Relaxed structures: Fm-3m LuS(100) on Fm-3m Cu(111)

8 cells of LuS(100) on 21 of Cu(111), with [01-1] along [01-1]; the film is strained by +1.3% and +0.3% in the plane and +0.1% along its normal. The learned potential PET-MAD placed the film on the substrate, for up to three pairs of terminations. DFT then relaxed up to 6 Å on each side of the interface, with the rest of the substrate held and the rest of the film rigid, and the same atoms of each slab alone.

The interface (126 Cu, 40 Lu and 40 S atoms), relaxed in r2SCAN+rVV10:
206
Lattice="-3.7859 -6.5574 0 11.3577 -10.929 0 0 0 38.4" pbc="T T F"
Cu 5.048 -14.577 7.293
Cu 7.572 -14.577 7.293
Cu 3.787 -12.391 7.293
Cu 6.31 -12.391 7.293
Cu 8.834 -12.391 7.293
Cu 2.525 -10.205 7.293
Cu 5.048 -10.205 7.293
Cu 7.572 -10.205 7.293
Cu 10.096 -10.205 7.293
Cu -1.261 -8.019 7.293
Cu 1.263 -8.019 7.293
Cu 3.787 -8.019 7.293
Cu 6.31 -8.019 7.293
Cu -2.523 -5.834 7.293
Cu 0.001 -5.834 7.293
Cu 2.525 -5.834 7.293
Cu 5.048 -5.834 7.293
Cu -1.261 -3.648 7.293
Cu 1.262 -3.648 7.293
Cu 3.787 -3.648 7.293
Cu 0.001 -1.462 7.293
Cu 7.572 -16.034 9.321
Cu 6.31 -13.849 9.321
Cu 8.834 -13.849 9.321
Cu 2.524 -11.663 9.321
Cu 5.048 -11.663 9.321
Cu 7.572 -11.663 9.321
Cu 10.096 -11.663 9.321
Cu 1.262 -9.477 9.321
Cu 3.786 -9.477 9.321
Cu 6.31 -9.477 9.321
Cu 8.834 -9.477 9.321
Cu -2.524 -7.291 9.321
Cu 0 -7.291 9.321
Cu 2.524 -7.291 9.321
Cu 5.048 -7.291 9.321
Cu 7.572 -7.291 9.321
Cu -1.262 -5.106 9.321
Cu 1.262 -5.106 9.321
Cu 3.786 -5.106 9.321
Cu 0 -2.92 9.321
Cu 2.524 -2.92 9.321
Cu 6.315 -15.298 11.353
Cu 5.053 -13.113 11.353
Cu 7.577 -13.113 11.353
Cu 1.267 -10.927 11.353
Cu 3.791 -10.927 11.353
Cu 6.315 -10.927 11.353
Cu 8.839 -10.927 11.353
Cu 0.005 -8.741 11.353
Cu 2.529 -8.741 11.353
Cu 5.053 -8.741 11.353
Cu 7.577 -8.741 11.353
Cu -3.781 -6.555 11.353
Cu -1.257 -6.555 11.353
Cu 1.267 -6.555 11.353
Cu 3.791 -6.555 11.353
Cu 6.315 -6.555 11.353
Cu -2.519 -4.369 11.353
Cu 0.005 -4.369 11.353
Cu 2.529 -4.369 11.353
Cu -1.257 -2.184 11.353
Cu 1.267 -2.184 11.353
Cu 5.048 -14.575 13.409
Cu 7.57 -14.571 13.391
Cu 3.783 -12.384 13.391
Cu 6.313 -12.389 13.415
Cu 8.831 -12.388 13.392
Cu 2.527 -10.202 13.416
Cu 5.044 -10.202 13.392
Cu 7.574 -10.201 13.407
Cu 10.096 -10.201 13.393
Cu -1.259 -8.017 13.407
Cu 1.261 -8.017 13.399
Cu 3.787 -8.014 13.409
Cu 6.308 -8.014 13.392
Cu -2.523 -5.832 13.405
Cu 0 -5.829 13.401
Cu 2.523 -5.829 13.4
Cu 5.047 -5.831 13.411
Cu -1.259 -3.645 13.409
Cu 1.261 -3.646 13.403
Cu 3.785 -3.642 13.398
Cu 0.002 -1.458 13.402
Cu 7.556 -16.007 15.426
Cu 3.77 -13.821 15.427
Cu 8.815 -13.84 15.427
Cu 5.033 -11.657 15.431
Cu 10.066 -11.652 15.424
Cu 1.255 -9.475 15.445
Cu 6.278 -9.466 15.423
Cu -0.009 -7.269 15.449
Cu 2.496 -7.284 15.444
Cu 1.246 -5.098 15.446
Cu 3.774 -5.081 15.444
Cu 6.303 -13.853 15.469
Cu 2.514 -11.665 15.468
Cu 7.579 -11.649 15.465
Cu 3.789 -9.462 15.465
Cu 8.841 -9.482 15.463
Cu -2.52 -7.295 15.457
Cu 5.046 -7.291 15.461
Cu -1.278 -5.105 15.462
Cu -0.001 -2.901 15.458
Cu 2.501 -2.914 15.452
Cu 11.333 -10.92 17.396
Cu -0.006 -8.741 17.449
Cu 7.537 -8.728 17.396
Cu 3.744 -6.534 17.446
Cu 8.788 -15.284 17.499
Cu 5.031 -13.114 17.5
Cu 7.551 -13.094 17.531
Cu 10.065 -13.085 17.458
Cu 1.266 -10.928 17.55
Cu 3.788 -10.925 17.507
Cu 6.295 -10.906 17.459
Cu 2.507 -8.741 17.511
Cu 2.487 -4.357 17.515
Cu -0.044 -4.341 17.509
Cu 6.274 -15.307 17.615
Cu 5.014 -8.71 17.632
Cu -1.292 -6.563 17.582
Cu 6.275 -6.559 17.582
Cu 1.213 -6.527 17.555
Cu 1.26 -2.171 17.629
Cu 8.817 -10.901 17.669
Lu 9.278 -13.905 19.945
Lu 5.973 -11.997 19.943
Lu 7.395 -17.175 19.973
Lu 2.666 -10.081 19.988
Lu 7.865 -8.703 19.971
Lu -0.647 -8.164 20.003
Lu 4.542 -6.788 20
Lu 1.226 -4.878 19.995
S 6.677 -14.591 20.512
S 3.37 -12.679 20.511
S 8.578 -11.3 20.504
S 5.267 -9.39 20.505
S 1.945 -7.477 20.506
S -1.374 -5.57 20.511
S 3.843 -4.2 20.506
S 0.528 -2.28 20.505
S 7.39 -17.181 22.997
S 9.283 -13.901 22.996
S 5.97 -11.989 22.997
S 2.658 -10.076 22.994
S 7.862 -8.711 22.997
S -0.654 -8.165 22.994
S 4.549 -6.797 22.994
S 1.237 -4.885 22.993
Lu 6.68 -14.586 23.115
Lu 3.365 -12.672 23.114
Lu 8.574 -11.306 23.111
Lu 5.257 -9.391 23.111
Lu 1.946 -7.479 23.113
Lu -1.364 -5.569 23.115
Lu 3.84 -4.202 23.113
Lu 0.531 -2.292 23.112
Lu 7.39 -17.18 25.748
S 6.68 -14.585 25.748
Lu 9.283 -13.901 25.748
S 3.367 -12.672 25.748
Lu 5.97 -11.989 25.748
S 8.573 -11.306 25.748
Lu 2.657 -10.076 25.748
S 5.26 -9.393 25.748
Lu 7.863 -8.71 25.748
Lu -0.655 -8.164 25.748
S 1.947 -7.481 25.748
Lu 4.55 -6.798 25.748
S -1.365 -5.568 25.748
Lu 1.238 -4.885 25.748
S 3.84 -4.202 25.748
S 0.528 -2.289 25.748
S 7.39 -17.178 28.381
Lu 6.681 -14.583 28.44
S 9.283 -13.9 28.381
Lu 3.368 -12.671 28.44
S 5.971 -11.987 28.381
Lu 8.573 -11.305 28.44
S 2.658 -10.075 28.381
Lu 5.261 -9.392 28.44
S 7.864 -8.708 28.381
S -0.655 -8.162 28.381
Lu 1.948 -7.479 28.44
S 4.551 -6.796 28.381
Lu -1.365 -5.567 28.44
S 1.238 -4.883 28.381
Lu 3.841 -4.201 28.44
Lu 0.528 -2.288 28.44
Lu 7.392 -17.181 30.94
Lu 9.285 -13.903 30.94
Lu 5.972 -11.99 30.94
Lu 2.659 -10.077 30.94
Lu 7.865 -8.711 30.94
Lu -0.653 -8.165 30.94
Lu 4.552 -6.799 30.94
Lu 1.239 -4.886 30.94
S 6.683 -14.584 31.248
S 3.37 -12.672 31.248
S 8.576 -11.306 31.248
S 5.263 -9.393 31.248
S 1.95 -7.481 31.248
S -1.362 -5.568 31.248
S 3.843 -4.202 31.248
S 0.531 -2.289 31.248

The strained slab of Fm-3m LuS(100) alone (40 Lu and 40 S atoms), relaxed in r2SCAN+rVV10:
80
Lattice="-3.7859 -6.5574 0 11.3577 -10.929 0 0 0 25.6" pbc="T T F"
S 6.679 -14.587 7.3
S 3.366 -12.674 7.3
S 8.571 -11.308 7.3
S 5.259 -9.396 7.3
S 1.946 -7.483 7.3
S -1.367 -5.571 7.3
S 3.839 -4.205 7.3
S 0.526 -2.292 7.3
Lu 7.388 -17.183 7.672
Lu 9.281 -13.904 7.672
Lu 5.969 -11.992 7.672
Lu 2.656 -10.079 7.672
Lu 7.862 -8.713 7.672
Lu -0.657 -8.166 7.672
Lu 4.549 -6.8 7.672
Lu 1.236 -4.888 7.672
Lu 6.678 -14.587 10.07
Lu 3.365 -12.674 10.07
Lu 8.571 -11.308 10.07
Lu 5.259 -9.395 10.07
Lu 1.946 -7.483 10.07
Lu -1.367 -5.57 10.07
Lu 3.839 -4.204 10.07
Lu 0.526 -2.291 10.07
S 7.388 -17.182 10.198
S 9.281 -13.904 10.198
S 5.968 -11.991 10.198
S 2.656 -10.079 10.198
S 7.861 -8.712 10.198
S -0.657 -8.166 10.198
S 4.549 -6.8 10.198
S 1.236 -4.887 10.198
Lu 7.388 -17.182 12.803
S 6.678 -14.587 12.803
Lu 9.281 -13.903 12.803
S 3.366 -12.674 12.803
Lu 5.968 -11.991 12.803
S 8.571 -11.308 12.803
Lu 2.656 -10.078 12.803
S 5.259 -9.395 12.803
Lu 7.861 -8.712 12.803
Lu -0.657 -8.166 12.803
S 1.946 -7.483 12.803
Lu 4.549 -6.8 12.803
S -1.367 -5.57 12.803
Lu 1.236 -4.887 12.803
S 3.839 -4.204 12.803
S 0.526 -2.292 12.803
S 7.389 -17.18 15.435
S 9.282 -13.902 15.435
S 5.969 -11.989 15.435
S 2.656 -10.077 15.435
S 7.862 -8.71 15.435
S -0.656 -8.164 15.435
S 4.549 -6.798 15.435
S 1.237 -4.885 15.435
Lu 6.679 -14.585 15.494
Lu 3.366 -12.673 15.494
Lu 8.572 -11.307 15.494
Lu 5.259 -9.394 15.494
Lu 1.947 -7.481 15.494
Lu -1.366 -5.569 15.494
Lu 3.84 -4.203 15.494
Lu 0.527 -2.29 15.494
Lu 7.39 -17.183 17.995
Lu 9.283 -13.905 17.995
Lu 5.97 -11.992 17.995
Lu 2.658 -10.079 17.995
Lu 7.863 -8.713 17.995
Lu -0.655 -8.167 17.995
Lu 4.551 -6.801 17.995
Lu 1.238 -4.888 17.995
S 6.681 -14.586 18.302
S 3.369 -12.674 18.302
S 8.574 -11.308 18.302
S 5.262 -9.395 18.302
S 1.949 -7.483 18.302
S -1.364 -5.57 18.302
S 3.842 -4.204 18.302
S 0.529 -2.291 18.302
